Relaxed point defects in CaCuSi3 (Cmmm)

Each is one defect in a periodic cell, named by the atoms that it adds and removes. Nearby atoms may have rearranged, and its site needn't be the most stable one. Unless it was free, the lattice is the bulk crystal's, which may come from another functional.

One Ca vacancy (Ca17Cu18Si54), relaxed in r2SCAN:
89
Lattice="11.9074 0 0 0 0 -12.1843 -5.9537 10.7023 0" pbc="T T T"
Si 0 1.169 -10.362
Si -2.001 9.545 -10.28
Si 2.001 9.545 -10.28
Cu 5.954 2.41 -10.197
Si -1.954 4.68 -10.246
Si 1.954 4.68 -10.246
Si 5.954 4.72 -10.179
Si 3.947 5.984 -10.165
Si 7.961 5.984 -10.165
Cu -3.987 8.324 -10.175
Cu 3.987 8.324 -10.175
Cu 1.999 2.344 -10.146
Cu 9.908 2.344 -10.146
Si 0 5.988 -10.129
Cu 0 8.353 -10.127
Si 4.005 1.157 -9.973
Si 7.902 1.157 -9.973
Si 5.954 9.577 -9.857
Si 5.954 1.169 -8.181
Ca 0 3.552 -8.165
Si 2.135 1.161 -8.09
Si 9.773 1.161 -8.09
Ca 3.972 3.632 -8.124
Ca 7.935 3.632 -8.124
Ca -1.997 7.122 -8.14
Ca 1.997 7.122 -8.14
Ca 5.954 7.063 -8.111
Si -4.077 9.543 -8.143
Si 0 9.535 -8.052
Si 4.077 9.543 -8.143
Si 0 1.175 -6.092
Si 3.919 1.169 -6.092
Si 7.988 1.169 -6.092
Cu 5.954 2.317 -6.092
Cu 1.956 2.404 -6.092
Cu 9.951 2.404 -6.092
Si -1.981 4.711 -6.092
Si 1.981 4.711 -6.092
Si 5.954 4.697 -6.092
Si 0 5.972 -6.092
Si 3.966 6.005 -6.092
Si 7.942 6.005 -6.092
Cu 0 8.246 -6.092
Cu -3.946 8.364 -6.092
Cu 3.946 8.364 -6.092
Si -1.919 9.537 -6.092
Si 1.919 9.537 -6.092
Si 5.954 9.547 -6.092
Si 2.135 1.161 -4.095
Si 9.773 1.161 -4.095
Ca 3.972 3.632 -4.06
Ca 7.935 3.632 -4.06
Ca 5.954 7.063 -4.073
Si 0 9.535 -4.132
Si 5.954 1.169 -4.003
Ca 0 3.552 -4.019
Ca -1.997 7.122 -4.044
Ca 1.997 7.122 -4.044
Si -4.077 9.543 -4.041
Si 4.077 9.543 -4.041
Si 5.954 9.577 -2.327
Si 4.005 1.157 -2.212
Si 7.902 1.157 -2.212
Si 0 5.988 -2.055
Cu 0 8.353 -2.057
Cu 1.999 2.344 -2.039
Cu 9.908 2.344 -2.039
Cu 5.954 2.41 -1.988
Si 5.954 4.72 -2.005
Si 3.947 5.984 -2.02
Si 7.961 5.984 -2.02
Cu -3.987 8.324 -2.009
Cu 3.987 8.324 -2.009
Si -1.954 4.68 -1.938
Si 1.954 4.68 -1.938
Si -2.001 9.545 -1.905
Si 2.001 9.545 -1.905
Si 0 1.169 -1.822
Si 1.739 1.172 0
Si 5.954 1.17 0
Si 10.169 1.172 0
Ca 3.942 3.519 0
Ca 7.965 3.519 0
Ca -1.957 7.082 0
Ca 1.957 7.082 0
Ca 5.954 7.222 0
Si 0 9.546 0
Si -3.706 9.582 0
Si 3.706 9.582 0

One Cu vacancy (Ca18Cu17Si54), relaxed in r2SCAN:
89
Lattice="11.9074 0 0 0 0 -12.1843 -5.9537 10.7023 0" pbc="T T T"
Ca 3.987 3.622 -12.163
Ca 7.92 3.622 -12.163
Ca -1.983 7.134 -12.182
Ca 1.983 7.134 -12.182
Ca 5.954 7.053 -12.154
Si 2.146 1.151 -12.14
Si 9.762 1.151 -12.14
Si 0 9.507 -11.925
Si 3.919 1.143 -10.154
Si 7.988 1.143 -10.154
Si 0 1.169 -10.154
Cu 5.954 2.318 -10.154
Cu 1.963 2.398 -10.154
Cu 9.944 2.398 -10.154
Si -1.961 4.711 -10.154
Si 1.961 4.711 -10.154
Si 5.954 4.706 -10.154
Si 0 6.036 -10.154
Si 3.949 6.01 -10.154
Si 7.959 6.01 -10.154
Cu -3.874 8.396 -10.154
Cu 3.874 8.396 -10.154
Si -1.722 9.502 -10.154
Si 1.722 9.502 -10.154
Si 5.954 9.533 -10.154
Si 0 9.507 -8.382
Si 2.146 1.151 -8.167
Si 9.762 1.151 -8.167
Ca 5.954 7.053 -8.153
Si 5.954 1.148 -8.064
Ca 0 3.552 -8.122
Ca 3.987 3.622 -8.144
Ca 7.92 3.622 -8.144
Ca -1.983 7.134 -8.125
Ca 1.983 7.134 -8.125
Si -4.101 9.543 -8.097
Si 4.101 9.543 -8.097
Si 5.954 9.561 -6.418
Si 4.008 1.155 -6.275
Si 7.899 1.155 -6.275
Cu 0 8.39 -6.186
Cu 1.993 2.342 -6.105
Cu 9.914 2.342 -6.105
Cu 5.954 2.407 -6.053
Si -1.983 4.698 -6.114
Si 1.983 4.698 -6.114
Si 5.954 4.714 -6.071
Si 0 6.007 -6.118
Si 3.969 5.99 -6.086
Si 7.938 5.99 -6.086
Cu -3.988 8.321 -6.073
Cu 3.988 8.321 -6.073
Si 0 1.145 -5.928
Si -2.007 9.549 -5.934
Si 2.007 9.549 -5.934
Si 1.804 1.147 -4.061
Si 10.103 1.147 -4.061
Si 5.954 1.174 -4.061
Ca 3.94 3.546 -4.061
Ca 7.968 3.546 -4.061
Ca 0 3.677 -4.061
Ca -1.951 7.051 -4.061
Ca 1.951 7.051 -4.061
Ca 5.954 7.212 -4.061
Si 0 9.54 -4.061
Si -3.685 9.56 -4.061
Si 3.685 9.56 -4.061
Si 0 1.145 -2.195
Si -2.007 9.549 -2.189
Si 2.007 9.549 -2.189
Cu 5.954 2.407 -2.07
Si 5.954 4.714 -2.052
Cu -3.988 8.321 -2.05
Cu 3.988 8.321 -2.05
Cu 1.993 2.342 -2.018
Cu 9.914 2.342 -2.018
Si -1.983 4.698 -2.009
Si 1.983 4.698 -2.009
Si 0 6.007 -2.005
Si 3.969 5.99 -2.037
Si 7.938 5.99 -2.037
Cu 0 8.39 -1.937
Si 4.008 1.155 -1.848
Si 7.899 1.155 -1.848
Si 5.954 9.561 -1.705
Si 5.954 1.148 -0.059
Ca 0 3.552 -0.001
Si -4.101 9.543 -0.025
Si 4.101 9.543 -0.025

One Si vacancy (Ca18Cu18Si53), relaxed in r2SCAN:
89
Lattice="11.9074 0 0 0 0 -12.1843 -5.9537 10.7023 0" pbc="T T T"
Si 4.009 1.125 -10.369
Si 7.898 1.125 -10.369
Si 5.954 9.572 -10.334
Cu 2 2.358 -10.172
Cu 9.907 2.358 -10.172
Si -1.988 4.7 -10.179
Si 1.988 4.7 -10.179
Si 0 5.979 -10.189
Cu 5.954 2.372 -10.131
Si 5.954 4.725 -10.126
Si 3.961 6.014 -10.143
Si 7.946 6.014 -10.143
Cu 0 8.256 -10.096
Cu -3.971 8.362 -10.143
Cu 3.971 8.362 -10.143
Si 0 1.154 -9.859
Si -1.917 9.532 -9.932
Si 1.917 9.532 -9.932
Si 0 9.546 -8.158
Si 1.879 1.167 -8.141
Si 5.954 1.181 -8.059
Si 10.028 1.167 -8.141
Ca 0 3.639 -8.114
Ca 3.955 3.581 -8.144
Ca 7.953 3.581 -8.144
Ca -1.963 7.055 -8.108
Ca 1.963 7.055 -8.108
Ca 5.954 7.177 -8.137
Si -3.737 9.562 -8.104
Si 3.737 9.562 -8.104
Si 0 1.141 -6.092
Si 4.035 1.177 -6.092
Si 7.872 1.177 -6.092
Cu 1.998 2.338 -6.092
Cu 9.91 2.338 -6.092
Cu 5.954 2.467 -6.092
Si -1.99 4.693 -6.092
Si 1.99 4.693 -6.092
Si 5.954 4.744 -6.092
Si 0 5.993 -6.092
Si 3.968 6.001 -6.092
Si 7.939 6.001 -6.092
Cu -3.983 8.321 -6.092
Cu 3.983 8.321 -6.092
Cu 0 8.379 -6.092
Si -2.016 9.546 -6.092
Si 2.016 9.546 -6.092
Si 5.954 9.521 -6.092
Si 5.954 1.181 -4.125
Ca 0 3.639 -4.07
Ca -1.963 7.055 -4.076
Ca 1.963 7.055 -4.076
Si -3.737 9.562 -4.081
Si 3.737 9.562 -4.081
Si 1.879 1.167 -4.043
Si 10.028 1.167 -4.043
Ca 3.955 3.581 -4.04
Ca 7.953 3.581 -4.04
Ca 5.954 7.177 -4.048
Si 0 9.546 -4.027
Si 0 1.154 -2.325
Si -1.917 9.532 -2.253
Si 1.917 9.532 -2.253
Cu 5.954 2.372 -2.054
Si 5.954 4.725 -2.058
Cu 0 8.256 -2.088
Cu 2 2.358 -2.012
Cu 9.907 2.358 -2.012
Si -1.988 4.7 -2.005
Si 1.988 4.7 -2.005
Si 0 5.979 -1.995
Si 3.961 6.014 -2.041
Si 7.946 6.014 -2.041
Cu -3.971 8.362 -2.041
Cu 3.971 8.362 -2.041
Si 5.954 9.572 -1.85
Si 4.009 1.125 -1.815
Si 7.898 1.125 -1.815
Si 5.954 0.987 0
Si 2.241 1.14 0
Si 9.666 1.14 0
Ca 0 3.473 0
Ca 4.012 3.656 0
Ca 7.895 3.656 0
Ca 5.954 7.043 0
Ca -1.983 7.221 0
Ca 1.983 7.221 0
Si -4.152 9.555 0
Si 4.152 9.555 0
